Relaxed structures from a DFT study of the coincidence interface of RuAl(110) with Al-terminated α-Al2O3(0001)

They can include metastable forms and reference structures, such as a clean host or a free molecule. Learned potentials proposed many of the starting structures, and made any amorphous part.

A slab (Al90O60Ru50, net moment 10.3 μB), relaxed in r2SCAN with the first 2 atoms held:
200
Lattice="0 8.4365 0 -11.931 -4.2182 0 0 0 41.6463" pbc="T T F"
O -1.665 2.932 14.27
Ru -8.388 4.973 28.575
Al -0.89 2.726 6.411
Al -6.92 2.782 6.423
Al -3.981 7.023 6.409
Ru -2.572 0.8 6.554
Al -4.073 2.842 6.567
Ru -10.021 -1.394 6.744
Al -7.135 -1.373 6.653
Ru -11.442 0.643 6.738
Ru -2.432 4.864 6.686
Ru -5.527 4.972 6.701
Al -1.094 7.054 6.689
Ru -5.505 0.62 6.77
Ru -8.521 0.762 6.788
Al -9.977 2.825 6.807
Ru -8.332 4.852 6.788
Ru -11.443 -3.621 6.922
Al -3.933 5.312 8.594
Al -7.135 1.311 8.724
Al -9.565 -2.781 8.767
Al -2.26 1.498 8.755
Al -0.993 4.509 8.796
Al -9.642 0.098 9.031
Al -4.743 0.034 9.059
Al -7.07 4.414 9.064
Al -11.841 4.187 9.265
O -1.41 2.83 9.641
O -3.932 6.935 9.709
O -6.426 2.747 9.778
O -8.834 -1.426 9.907
O -11.251 0.092 9.927
O -3.781 1.463 9.91
O -6.396 0.14 9.984
O -1.618 0.195 9.972
O -8.608 1.432 9.983
O -11.085 2.799 10.035
O -4.15 4.35 10.028
O -8.772 4.397 9.997
O -6.333 5.72 10.034
O -1.422 5.764 9.975
O -10.965 -2.796 10.063
Al -4.788 2.853 10.726
Al -11.911 -1.378 10.821
Al -7.201 -1.355 10.791
Al -9.486 2.873 10.799
Al -2.385 7.033 10.757
Al -11.901 1.499 11.154
Al -4.875 5.597 11.223
Al -7.198 1.411 11.347
Al -9.563 -2.799 11.387
Al -2.439 1.368 11.398
O -10.481 -1.37 12.147
O -5.711 -1.373 12.099
O -7.921 -0.098 12.122
O -3.181 -0.124 12.073
O -10.276 1.546 12.119
O -5.514 1.547 12.067
O -0.762 1.559 12.1
O -8.078 2.845 12.118
O -3.312 2.828 12.074
O -5.562 4.091 12.114
O -0.748 4.125 12.07
O -3.17 5.785 12.067
O -0.944 7.091 12.109
O -7.926 -2.653 12.168
O -10.273 4.136 12.181
Al -2.407 4.275 12.877
Al -9.583 0.049 12.975
Al -4.817 0.012 12.955
Al -0.024 0.025 12.975
Al -7.183 4.253 12.982
Al -7.185 -1.396 13.424
Al -9.577 2.825 13.427
Al -4.799 2.834 13.39
Al -0.028 2.854 13.421
Al -2.409 7.031 13.389
O -4.06 1.326 14.246
O -3.892 4.236 14.241
O -1.673 5.545 14.248
O -11.227 -2.878 14.289
O -8.818 -1.276 14.318
O -4.047 -1.281 14.28
O -11.051 0.025 14.29
O -6.28 0.018 14.27
O -1.517 0.02 14.264
O -8.827 1.335 14.292
O -11.211 2.937 14.308
O -6.428 2.926 14.302
O -8.658 4.225 14.304
O -6.443 5.547 14.287
Al -9.585 -2.785 15.309
Al -7.194 1.432 15.304
Al -2.425 1.43 15.276
Al -4.807 5.644 15.276
Al -0.04 5.651 15.288
Al -2.427 4.232 15.514
Al -9.584 0.018 15.583
Al -4.811 0.015 15.553
Al -0.044 0.02 15.572
Al -7.199 4.234 15.582
O -8.063 -2.847 16.426
O -10.301 -1.422 16.424
O -5.519 -1.425 16.398
O -7.99 0.118 16.431
O -3.225 0.118 16.403
O -10.453 1.374 16.419
O -5.671 1.366 16.404
O -0.915 1.372 16.408
O -7.904 2.792 16.428
O -3.137 2.795 16.376
O -10.385 4.336 16.428
O -5.603 4.336 16.417
O -0.847 4.336 16.396
O -3.291 5.582 16.379
O -0.759 7.011 16.402
Al -4.823 2.832 16.53
Al -0.064 2.836 16.538
Al -2.449 7.048 16.525
Al -7.208 -1.385 16.551
Al -9.597 2.835 16.55
Al -9.877 -3.46 26.488
Ru -11.368 -1.351 26.458
Ru -8.387 -1.351 26.459
Ru -5.407 -1.353 26.458
Al -9.878 0.757 26.485
Al -6.895 0.759 26.485
Al -3.918 0.758 26.476
Al -0.923 0.758 26.48
Ru -11.368 2.867 26.458
Ru -8.388 2.867 26.458
Ru -5.406 2.869 26.458
Ru -2.418 2.866 26.458
Al -6.902 4.976 26.482
Al -3.907 4.977 26.476
Al -0.929 4.976 26.484
Ru -2.418 7.088 26.458
Ru -11.368 -3.46 28.573
Al -9.877 -1.35 28.562
Al -6.895 -1.351 28.559
Al -3.912 -1.35 28.554
Ru -11.372 0.759 28.568
Ru -8.384 0.758 28.568
Ru -5.401 0.759 28.57
Ru -2.424 0.759 28.559
Al -9.879 2.865 28.562
Al -6.894 2.867 28.558
Al -3.912 2.868 28.555
Al -0.93 2.868 28.557
Ru -5.4 4.977 28.559
Ru -2.424 4.978 28.569
Al -0.93 7.086 28.558
Al -0.954 0.761 30.645
Al -6.87 4.98 30.645
Al -9.878 -3.457 30.675
Ru -11.373 -1.361 30.67
Ru -8.382 -1.361 30.67
Ru -5.398 -1.344 30.662
Al -9.878 0.761 30.652
Al -6.897 0.761 30.664
Al -3.902 0.762 30.67
Ru -11.373 2.883 30.67
Ru -8.383 2.883 30.67
Ru -5.399 2.867 30.661
Ru -2.425 2.874 30.661
Al -3.922 4.98 30.67
Al -0.927 4.98 30.664
Ru -2.426 7.085 30.661
Ru -11.368 -3.454 32.801
Al -9.878 -1.334 32.751
Al -6.882 -1.337 32.76
Al -3.912 -1.345 32.779
Ru -11.368 0.764 32.761
Ru -8.387 0.765 32.761
Ru -5.395 0.764 32.758
Ru -2.396 0.764 32.777
Al -9.878 2.862 32.752
Al -6.881 2.865 32.758
Al -3.912 2.873 32.778
Al -0.943 2.882 32.759
Ru -8.388 4.982 32.801
Ru -5.428 4.982 32.777
Ru -2.429 4.982 32.758
Al -0.943 7.083 32.759
Al -9.878 0.767 34.845
Al -6.872 0.765 34.846
Al -0.952 4.985 34.846
Ru -9.878 -3.453 34.854
Ru -5.417 -1.358 34.877
Ru -11.367 -1.343 34.85
Ru -8.39 -1.341 34.851
Al -3.924 0.766 34.852
Al -0.902 0.765 34.925
Ru -11.366 2.874 34.851
Ru -8.387 2.875 34.85
Ru -5.419 2.891 34.876
Ru -2.406 2.86 34.876
Al -6.922 4.987 34.925
Al -3.9 4.985 34.852
Ru -2.406 7.109 34.877

A slab (Al88O60Ru48), relaxed in r2SCAN with the first 2 atoms held:
196
Lattice="0 8.4365 0 -11.931 -4.2182 0 0 0 41.4141" pbc="T T F"
O -1.665 2.932 12.178
Ru -8.388 4.973 26.484
Al -9.563 0.024 7.744
Al -4.79 0.024 7.746
Al -0.017 0.024 7.745
Al -7.176 4.242 7.743
Al -2.404 4.242 7.747
O -11.093 -2.731 7.839
O -8.781 -1.481 7.829
O -11.256 0.066 7.841
O -6.483 0.066 7.838
O -1.711 0.066 7.84
O -8.707 1.488 7.837
O -3.934 1.488 7.839
O -11.167 2.736 7.829
O -6.394 2.737 7.829
O -1.622 2.737 7.831
O -8.87 4.285 7.838
O -4.097 4.284 7.841
O -6.32 5.706 7.838
O -1.548 5.706 7.84
O -4.007 6.955 7.83
Al -7.19 -1.379 8.67
Al -9.576 2.84 8.671
Al -4.803 2.839 8.672
Al -0.031 2.839 8.673
Al -2.417 7.058 8.672
Al -9.579 -2.791 8.963
Al -7.193 1.427 8.962
Al -2.42 1.427 8.964
Al -4.807 5.645 8.963
Al -0.034 5.646 8.964
O -7.938 -2.699 9.964
O -10.492 -1.37 9.967
O -5.72 -1.369 9.965
O -7.964 -0.082 9.952
O -3.192 -0.082 9.953
O -10.324 1.52 9.965
O -5.551 1.519 9.965
O -0.78 1.52 9.968
O -8.106 2.849 9.965
O -3.332 2.848 9.969
O -10.351 4.136 9.952
O -5.577 4.136 9.953
O -0.806 4.135 9.956
O -3.165 5.737 9.966
O -0.947 7.067 9.966
Al -9.593 0.03 10.859
Al -4.821 0.03 10.86
Al -0.049 0.029 10.861
Al -7.207 4.248 10.859
Al -2.434 4.248 10.863
Al -7.203 -1.396 11.256
Al -9.589 2.823 11.257
Al -4.816 2.822 11.257
Al -0.043 2.822 11.259
Al -2.43 7.04 11.258
O -8.69 4.222 12.15
O -11.244 -2.886 12.153
O -8.832 -1.284 12.163
O -4.06 -1.284 12.163
O -11.076 0.004 12.152
O -6.304 0.004 12.15
O -1.532 0.003 12.152
O -8.858 1.333 12.15
O -4.085 1.333 12.152
O -11.218 2.934 12.163
O -6.446 2.934 12.163
O -3.916 4.22 12.152
O -6.472 5.551 12.15
O -1.7 5.55 12.153
Al -9.604 -2.793 13.153
Al -7.218 1.425 13.152
Al -2.444 1.424 13.158
Al -4.831 5.643 13.153
Al -0.059 5.643 13.155
Al -9.607 0.013 13.445
Al -4.835 0.013 13.445
Al -0.062 0.013 13.447
Al -7.221 4.231 13.444
Al -2.447 4.231 13.45
O -8.09 -2.853 14.277
O -10.314 -1.432 14.277
O -5.541 -1.432 14.276
O -8.016 0.116 14.286
O -3.245 0.114 14.288
O -10.475 1.366 14.278
O -5.704 1.365 14.278
O -0.931 1.363 14.283
O -7.926 2.787 14.276
O -3.155 2.786 14.281
O -10.401 4.333 14.287
O -5.63 4.334 14.286
O -0.857 4.336 14.293
O -3.318 5.584 14.278
O -0.768 7.005 14.277
Al -7.234 -1.389 14.37
Al -9.619 2.828 14.373
Al -4.848 2.828 14.373
Al -0.077 2.829 14.369
Al -2.461 7.046 14.374
Al -9.879 -3.464 24.399
Ru -11.371 -1.355 24.372
Ru -8.388 -1.355 24.372
Ru -5.405 -1.355 24.372
Al -9.879 0.754 24.399
Al -6.896 0.754 24.399
Al -3.914 0.754 24.399
Al -0.931 0.754 24.399
Ru -11.371 2.863 24.372
Ru -8.388 2.863 24.372
Ru -5.405 2.863 24.372
Ru -2.422 2.864 24.372
Al -6.896 4.973 24.399
Al -3.914 4.973 24.399
Al -0.931 4.973 24.399
Ru -2.422 7.082 24.372
Ru -11.371 -3.464 26.484
Al -9.879 -1.355 26.464
Al -6.896 -1.355 26.464
Al -3.914 -1.355 26.464
Ru -11.37 0.754 26.484
Ru -8.388 0.754 26.484
Ru -5.405 0.754 26.484
Ru -2.422 0.754 26.484
Al -9.879 2.864 26.464
Al -6.896 2.864 26.464
Al -3.914 2.864 26.464
Al -0.931 2.863 26.464
Ru -5.405 4.973 26.484
Ru -2.422 4.973 26.484
Al -0.931 7.082 26.464
Al -9.879 -3.464 28.581
Ru -11.371 -1.355 28.571
Ru -8.388 -1.355 28.571
Ru -5.405 -1.355 28.571
Al -9.879 0.754 28.581
Al -6.896 0.754 28.581
Al -3.914 0.754 28.581
Al -0.931 0.754 28.581
Ru -11.371 2.863 28.571
Ru -8.388 2.864 28.571
Ru -5.405 2.863 28.571
Ru -2.422 2.863 28.571
Al -6.896 4.973 28.581
Al -3.914 4.973 28.581
Al -0.931 4.973 28.581
Ru -2.422 7.082 28.571
Ru -11.37 -3.464 30.693
Al -9.879 -1.355 30.682
Al -6.896 -1.355 30.682
Al -3.914 -1.355 30.682
Ru -11.37 0.754 30.693
Ru -8.388 0.754 30.693
Ru -5.405 0.754 30.693
Ru -2.422 0.754 30.693
Al -9.879 2.864 30.682
Al -6.896 2.864 30.682
Al -3.914 2.864 30.682
Al -0.931 2.864 30.682
Ru -8.388 4.973 30.693
Ru -5.405 4.973 30.693
Ru -2.422 4.973 30.693
Al -0.931 7.082 30.682
Al -9.879 -3.464 32.8
Ru -11.371 -1.355 32.78
Ru -8.388 -1.355 32.78
Ru -5.405 -1.355 32.78
Al -9.879 0.755 32.799
Al -6.897 0.755 32.799
Al -3.914 0.755 32.8
Al -0.931 0.755 32.8
Ru -11.371 2.864 32.78
Ru -8.388 2.864 32.78
Ru -5.405 2.864 32.78
Ru -2.422 2.864 32.78
Al -6.897 4.973 32.8
Al -3.914 4.973 32.8
Al -0.931 4.973 32.8
Ru -2.422 7.082 32.78
Ru -11.37 -3.464 34.891
Al -9.879 -1.355 34.865
Al -6.896 -1.355 34.865
Al -3.914 -1.355 34.865
Ru -11.37 0.755 34.891
Ru -8.388 0.755 34.891
Ru -5.405 0.755 34.891
Ru -2.422 0.755 34.891
Al -9.879 2.864 34.865
Al -6.896 2.864 34.865
Al -3.914 2.864 34.865
Al -0.931 2.864 34.865
Ru -8.388 4.973 34.891
Ru -5.405 4.973 34.891
Ru -2.422 4.973 34.891
Al -0.931 7.082 34.865

A slab (Al88O60Ru48), relaxed in r2SCAN with the first 2 atoms held:
196
Lattice="0 8.4365 0 -11.931 -4.2182 0 0 0 40.9161" pbc="T T F"
O -1.665 2.932 11.68
Ru -8.388 4.973 25.986
O -8.772 -1.485 7.344
Al -9.554 0.021 7.26
Al -4.782 0.021 7.261
Al -0.01 0.021 7.261
O -11.159 2.733 7.344
O -6.386 2.733 7.345
O -1.614 2.734 7.345
Al -7.168 4.239 7.26
Al -2.396 4.239 7.26
O -4 6.952 7.344
O -11.085 -2.734 7.354
O -11.248 0.063 7.355
O -6.476 0.063 7.355
O -1.703 0.063 7.355
O -8.699 1.484 7.354
O -3.926 1.484 7.354
O -8.862 4.281 7.355
O -4.089 4.281 7.355
O -6.313 5.702 7.354
O -1.54 5.702 7.354
Al -7.182 -1.382 8.186
Al -9.568 2.836 8.186
Al -4.795 2.836 8.186
Al -0.023 2.836 8.186
Al -2.409 7.054 8.186
Al -9.571 -2.794 8.479
Al -7.185 1.424 8.479
Al -2.413 1.424 8.479
Al -4.799 5.642 8.479
Al -0.026 5.642 8.479
O -7.93 -2.702 9.48
O -10.484 -1.373 9.481
O -5.712 -1.373 9.481
O -7.957 -0.085 9.468
O -3.184 -0.085 9.468
O -10.316 1.516 9.481
O -5.544 1.516 9.481
O -0.772 1.516 9.481
O -8.098 2.846 9.481
O -3.326 2.845 9.481
O -10.343 4.133 9.468
O -5.57 4.133 9.468
O -0.798 4.133 9.468
O -3.158 5.735 9.481
O -0.94 7.064 9.481
Al -9.586 0.027 10.375
Al -4.813 0.027 10.376
Al -0.041 0.027 10.376
Al -7.2 4.245 10.375
Al -2.427 4.244 10.375
Al -7.195 -1.399 10.772
Al -9.581 2.819 10.772
Al -4.809 2.82 10.772
Al -0.036 2.819 10.772
Al -2.423 7.038 10.772
O -11.237 -2.888 11.667
O -8.825 -1.287 11.679
O -4.052 -1.286 11.679
O -11.069 0.001 11.666
O -6.297 0.001 11.666
O -1.524 0.001 11.666
O -8.851 1.33 11.666
O -4.078 1.33 11.667
O -11.211 2.931 11.679
O -6.438 2.931 11.679
O -8.683 4.219 11.666
O -3.911 4.219 11.666
O -6.465 5.548 11.666
O -1.692 5.548 11.667
Al -9.596 -2.796 12.669
Al -7.21 1.422 12.669
Al -2.438 1.422 12.669
Al -4.824 5.64 12.668
Al -0.051 5.64 12.669
Al -9.599 0.01 12.961
Al -4.827 0.01 12.961
Al -0.055 0.01 12.961
Al -7.213 4.228 12.961
Al -2.441 4.229 12.961
O -8.082 -2.856 13.793
O -10.306 -1.435 13.793
O -5.533 -1.435 13.792
O -8.009 0.113 13.802
O -3.237 0.113 13.803
O -10.468 1.362 13.793
O -5.696 1.362 13.793
O -0.924 1.362 13.794
O -7.919 2.783 13.792
O -3.147 2.784 13.793
O -10.395 4.331 13.803
O -5.623 4.331 13.802
O -0.85 4.331 13.803
O -3.31 5.581 13.793
O -0.761 7.002 13.792
Al -7.227 -1.393 13.887
Al -9.613 2.825 13.888
Al -4.84 2.826 13.886
Al -0.068 2.826 13.886
Al -2.454 7.044 13.888
Al -9.88 -3.46 23.902
Ru -11.371 -1.351 23.876
Ru -8.388 -1.351 23.875
Ru -5.405 -1.351 23.876
Al -9.879 0.758 23.902
Al -6.897 0.758 23.902
Al -3.914 0.758 23.902
Al -0.931 0.758 23.902
Ru -11.371 2.867 23.875
Ru -8.388 2.867 23.876
Ru -5.405 2.867 23.875
Ru -2.423 2.867 23.876
Al -6.896 4.977 23.901
Al -3.914 4.976 23.902
Al -0.931 4.976 23.902
Ru -2.422 7.086 23.876
Ru -11.371 -3.46 25.987
Al -9.878 -1.352 25.967
Al -6.898 -1.352 25.967
Al -3.914 -1.351 25.968
Ru -11.371 0.758 25.987
Ru -8.388 0.758 25.987
Ru -5.405 0.758 25.987
Ru -2.423 0.758 25.987
Al -9.881 2.866 25.968
Al -6.896 2.866 25.968
Al -3.914 2.867 25.967
Al -0.931 2.867 25.968
Ru -5.405 4.976 25.987
Ru -2.423 4.977 25.987
Al -0.931 7.085 25.967
Al -9.879 -3.46 28.084
Ru -11.371 -1.351 28.074
Ru -8.388 -1.351 28.074
Ru -5.405 -1.351 28.074
Al -9.879 0.758 28.085
Al -6.897 0.758 28.085
Al -3.914 0.758 28.085
Al -0.931 0.759 28.085
Ru -11.371 2.868 28.074
Ru -8.388 2.867 28.074
Ru -5.405 2.868 28.074
Ru -2.423 2.868 28.074
Al -6.897 4.976 28.084
Al -3.914 4.977 28.085
Al -0.931 4.977 28.085
Ru -2.422 7.086 28.074
Ru -11.371 -3.459 30.196
Al -9.879 -1.35 30.186
Al -6.897 -1.35 30.186
Al -3.914 -1.35 30.186
Ru -11.371 0.759 30.196
Ru -8.388 0.759 30.196
Ru -5.405 0.759 30.196
Ru -2.423 0.759 30.196
Al -9.879 2.868 30.186
Al -6.897 2.868 30.186
Al -3.914 2.869 30.186
Al -0.931 2.869 30.186
Ru -8.388 4.977 30.196
Ru -5.405 4.978 30.196
Ru -2.423 4.978 30.196
Al -0.931 7.087 30.186
Al -9.879 -3.459 32.303
Ru -11.371 -1.35 32.283
Ru -8.388 -1.35 32.283
Ru -5.405 -1.35 32.283
Al -9.879 0.759 32.303
Al -6.897 0.759 32.303
Al -3.914 0.759 32.303
Al -0.931 0.759 32.303
Ru -11.371 2.869 32.283
Ru -8.388 2.869 32.283
Ru -5.405 2.869 32.283
Ru -2.423 2.869 32.283
Al -6.897 4.978 32.303
Al -3.914 4.978 32.303
Al -0.931 4.978 32.303
Ru -2.423 7.087 32.283
Ru -11.371 -3.457 34.395
Al -9.879 -1.348 34.369
Al -6.897 -1.348 34.369
Al -3.914 -1.348 34.368
Ru -11.371 0.761 34.395
Ru -8.388 0.761 34.395
Ru -5.405 0.761 34.395
Ru -2.423 0.761 34.395
Al -9.879 2.87 34.369
Al -6.897 2.87 34.368
Al -3.914 2.871 34.369
Al -0.931 2.87 34.368
Ru -8.388 4.979 34.395
Ru -5.405 4.98 34.395
Ru -2.422 4.979 34.395
Al -0.931 7.089 34.369
